Relaxed structures: P63/mmc Ru(10-10) on Pmc21 AlGaN2(010) [wurtzite (10-10)]

7 cells of Ru(10-10) on 5 of AlGaN2(010), with [1-21-3] along [001]; the film is strained by +0.8% and −1.6% in the plane and +0.5% along its normal. The learned potential PET-MAD placed the film on the substrate, for up to three pairs of terminations. DFT then relaxed up to 6 Å on each side of the interface, with the rest of the substrate held and the rest of the film rigid, and the same atoms of each slab alone.

The interface (Al40Ga40N80Ru70), relaxed in r2SCAN+rVV10:
230
Lattice="0 5.0877 0 -15.7073 0 0 0 0 44.8" pbc="T T F"
N -12.566 1.965 6.549
N -9.424 1.965 6.549
N -6.283 1.965 6.549
N -3.141 1.965 6.549
N 0 1.965 6.549
Ga -12.566 0.17 6.763
Ga -9.425 0.17 6.763
Ga -6.283 0.17 6.763
Ga -3.142 0.17 6.763
Ga 0 0.17 6.763
Al -14.135 2.531 7.312
Al -10.994 2.531 7.312
Al -7.853 2.531 7.312
Al -4.711 2.531 7.312
Al -1.57 2.531 7.312
N -14.136 4.422 7.418
N -10.995 4.422 7.418
N -7.853 4.422 7.418
N -4.712 4.422 7.418
N -1.57 4.422 7.418
Al -14.136 0.012 9.237
Al -10.995 0.012 9.237
Al -7.854 0.012 9.237
Al -4.712 0.012 9.237
Al -1.571 0.012 9.237
N -14.137 1.895 9.153
N -10.995 1.895 9.153
N -7.854 1.895 9.153
N -4.713 1.895 9.153
N -1.571 1.895 9.153
Ga -12.566 2.53 10.081
Ga -9.425 2.53 10.081
Ga -6.283 2.53 10.081
Ga -3.142 2.53 10.081
Ga -0.001 2.53 10.081
N -12.566 4.499 10.063
N -9.425 4.499 10.063
N -6.283 4.499 10.063
N -3.142 4.499 10.063
N 0 4.499 10.063
Ga -12.566 0.002 11.921
Ga -9.424 0.002 11.921
Ga -6.283 0.002 11.921
Ga -3.142 0.002 11.921
Ga 0 0.002 11.921
N -12.566 1.963 11.95
N -9.424 1.963 11.95
N -6.283 1.963 11.95
N -3.142 1.963 11.95
N 0 1.963 11.95
Al -14.137 2.544 12.822
Al -10.995 2.544 12.822
Al -7.854 2.544 12.822
Al -4.712 2.544 12.822
Al -1.571 2.544 12.822
N -14.137 4.433 12.859
N -10.995 4.433 12.859
N -7.854 4.433 12.859
N -4.712 4.433 12.859
N -1.571 4.433 12.859
Al -14.137 0 14.624
Al -10.995 0 14.624
Al -7.854 0 14.624
Al -4.712 0 14.624
Al -1.571 0 14.624
N -14.137 1.889 14.587
N -10.995 1.889 14.587
N -7.854 1.889 14.587
N -4.712 1.889 14.587
N -1.571 1.889 14.587
Ga -12.566 2.546 15.525
Ga -9.424 2.546 15.525
Ga -6.283 2.546 15.525
Ga -3.142 2.546 15.525
Ga 0 2.546 15.525
N -12.566 4.507 15.496
N -9.424 4.507 15.496
N -6.283 4.507 15.496
N -3.142 4.507 15.496
N 0 4.507 15.496
Ga -12.566 0.002 17.356
Ga -9.424 0.002 17.356
Ga -6.283 0.002 17.356
Ga -3.142 0.002 17.356
Ga 0 0.002 17.356
N -12.566 1.963 17.385
N -9.424 1.963 17.385
N -6.283 1.963 17.385
N -3.142 1.963 17.385
N 0 1.963 17.385
Al -14.137 2.544 18.257
Al -10.995 2.544 18.257
Al -7.854 2.544 18.257
Al -4.712 2.544 18.257
Al -1.571 2.544 18.257
N -14.137 4.433 18.294
N -10.995 4.433 18.294
N -7.854 4.433 18.294
N -4.712 4.433 18.294
N -1.571 4.433 18.294
N -14.137 1.889 20.022
N -10.995 1.889 20.022
N -7.854 1.889 20.022
N -4.712 1.889 20.022
N -1.571 1.889 20.022
Al -14.137 0 20.059
Al -10.995 0 20.059
Al -7.854 0 20.059
Al -4.712 0 20.059
Al -1.571 0 20.059
N -12.566 4.507 20.931
N -9.424 4.507 20.931
N -6.283 4.507 20.931
N -3.142 4.507 20.931
N 0 4.507 20.931
Ga -12.566 2.546 20.96
Ga -9.424 2.546 20.96
Ga -6.283 2.546 20.96
Ga -3.142 2.546 20.96
Ga 0 2.546 20.96
Ga -12.561 0.003 22.778
Ga -3.131 0.009 22.799
Ga -0.007 0.027 22.787
N -9.414 1.936 22.813
N -6.277 1.944 22.807
N -15.704 1.985 22.819
N -12.578 1.956 22.793
N -3.13 1.97 22.822
Ga -9.413 5.064 22.796
Ga -6.291 5.074 22.801
Al -11.008 2.515 23.644
Al -7.838 2.512 23.679
Al -4.714 2.541 23.677
Al -14.125 2.58 23.67
Al -1.562 2.583 23.687
N -10.995 4.397 23.694
N -4.711 4.427 23.715
N -14.14 4.464 23.706
N -7.854 4.397 23.76
N -1.558 4.471 23.765
N -11.037 1.787 25.367
N -7.809 1.787 25.437
N -14.1 1.945 25.436
N -4.725 1.86 25.43
Al -14.127 0.06 25.461
N -1.523 1.932 25.456
Al -10.988 5.004 25.481
Al -4.713 5.065 25.492
Al -1.541 0.04 25.573
Al -7.873 4.984 25.583
Ga -9.441 2.393 26.206
Ga -3.147 2.474 26.336
N -12.584 4.459 26.27
N -3.146 4.463 26.327
Ga -15.625 2.69 26.402
N -9.482 4.329 26.374
N -6.261 4.464 26.381
N -15.639 4.669 26.425
Ga -12.518 2.464 26.467
Ga -6.258 2.488 26.493
Ru -14.974 0.878 28.218
Ru -5.926 0.266 28.26
Ru -10.273 3.337 28.315
Ru -3.582 3.98 28.322
Ru -12.59 4.689 28.252
Ru -8.127 1.75 28.391
Ru -1.424 2.388 28.43
Ru -12.627 2.084 29.024
Ru -10.399 0.712 29.092
Ru -3.68 1.407 29.079
Ru -5.849 2.812 29.1
Ru -14.83 3.497 29.091
Ru -8.093 4.316 29.089
Ru -1.398 4.979 29.105
Ru -13.747 0.28 30.575
Ru -6.997 1.021 30.632
Ru -0.266 1.713 30.613
Ru -9.253 2.495 30.597
Ru -2.528 3.19 30.631
Ru -11.5 3.933 30.573
Ru -4.768 4.659 30.584
Ru -2.525 0.635 31.362
Ru -11.496 1.377 31.365
Ru -4.762 2.108 31.382
Ru -13.736 2.838 31.357
Ru -7 3.579 31.369
Ru -0.264 4.274 31.368
Ru -9.257 5.029 31.356
Ru -14.859 1.013 32.95
Ru -8.133 1.751 32.947
Ru -1.394 2.462 32.947
Ru -10.375 3.205 32.946
Ru -12.619 4.652 32.933
Ru -5.883 0.288 32.957
Ru -3.647 3.93 32.954
Ru -10.374 0.653 33.716
Ru -3.642 1.38 33.716
Ru -12.618 2.107 33.716
Ru -5.886 2.834 33.716
Ru -14.861 3.561 33.716
Ru -8.13 4.288 33.716
Ru -1.398 5.014 33.716
Ru -13.738 0.289 35.298
Ru -7.007 1.016 35.298
Ru -0.275 1.743 35.298
Ru -9.251 2.47 35.298
Ru -2.519 3.197 35.298
Ru -11.495 3.923 35.298
Ru -4.763 4.65 35.298
Ru -2.517 0.654 36.075
Ru -11.493 1.381 36.075
Ru -4.761 2.108 36.075
Ru -13.737 2.834 36.075
Ru -7.005 3.561 36.075
Ru -0.273 4.288 36.075
Ru -9.249 5.015 36.075
Ru -5.885 0.291 37.598
Ru -14.86 1.018 37.598
Ru -8.129 1.744 37.598
Ru -1.397 2.471 37.598
Ru -10.372 3.198 37.598
Ru -3.641 3.925 37.598
Ru -12.616 4.652 37.598
Ru -10.372 0.652 38.27
Ru -3.641 1.379 38.27
Ru -12.616 2.106 38.27
Ru -5.885 2.833 38.27
Ru -14.86 3.56 38.27
Ru -8.128 4.287 38.27
Ru -1.397 5.013 38.27

The strained slab of P63/mmc Ru(10-10) alone (Ru70), relaxed in r2SCAN+rVV10:
70
Lattice="0 5.0877 0 -15.7073 0 0 0 0 23.04" pbc="T T F"
Ru -5.873 0.29 6.568
Ru -14.848 1.016 6.568
Ru -8.117 1.744 6.568
Ru -1.385 2.471 6.568
Ru -10.361 3.197 6.568
Ru -3.629 3.924 6.568
Ru -12.605 4.652 6.568
Ru -10.361 0.654 7.247
Ru -3.629 1.381 7.247
Ru -12.605 2.107 7.247
Ru -5.873 2.834 7.247
Ru -14.848 3.561 7.247
Ru -8.117 4.288 7.247
Ru -1.385 5.015 7.247
Ru -13.727 0.29 8.791
Ru -6.995 1.017 8.791
Ru -0.263 1.744 8.791
Ru -9.239 2.471 8.791
Ru -2.507 3.198 8.791
Ru -11.483 3.924 8.791
Ru -4.751 4.651 8.791
Ru -2.507 0.653 9.559
Ru -11.483 1.38 9.559
Ru -4.751 2.107 9.559
Ru -13.727 2.834 9.559
Ru -6.995 3.561 9.559
Ru -0.263 4.287 9.559
Ru -9.239 5.014 9.559
Ru -5.873 0.29 11.138
Ru -14.849 1.017 11.138
Ru -8.117 1.744 11.138
Ru -1.385 2.471 11.138
Ru -10.361 3.198 11.138
Ru -3.629 3.925 11.138
Ru -12.605 4.651 11.138
Ru -10.361 0.654 11.902
Ru -3.63 1.381 11.902
Ru -12.605 2.107 11.902
Ru -5.873 2.834 11.902
Ru -14.849 3.561 11.902
Ru -8.117 4.288 11.902
Ru -1.386 5.015 11.902
Ru -13.726 0.29 13.485
Ru -6.994 1.016 13.485
Ru -0.263 1.743 13.485
Ru -9.238 2.47 13.485
Ru -2.506 3.197 13.485
Ru -11.482 3.924 13.485
Ru -4.75 4.651 13.485
Ru -2.505 0.654 14.262
Ru -11.48 1.381 14.262
Ru -4.749 2.108 14.262
Ru -13.724 2.835 14.262
Ru -6.993 3.562 14.262
Ru -0.261 4.288 14.262
Ru -9.236 5.015 14.262
Ru -5.872 0.291 15.784
Ru -14.848 1.018 15.784
Ru -8.116 1.745 15.784
Ru -1.384 2.471 15.784
Ru -10.36 3.198 15.784
Ru -3.628 3.925 15.784
Ru -12.604 4.652 15.784
Ru -10.36 0.653 16.457
Ru -3.628 1.379 16.457
Ru -12.604 2.106 16.457
Ru -5.872 2.833 16.457
Ru -14.848 3.56 16.457
Ru -8.116 4.287 16.457
Ru -1.384 5.014 16.457
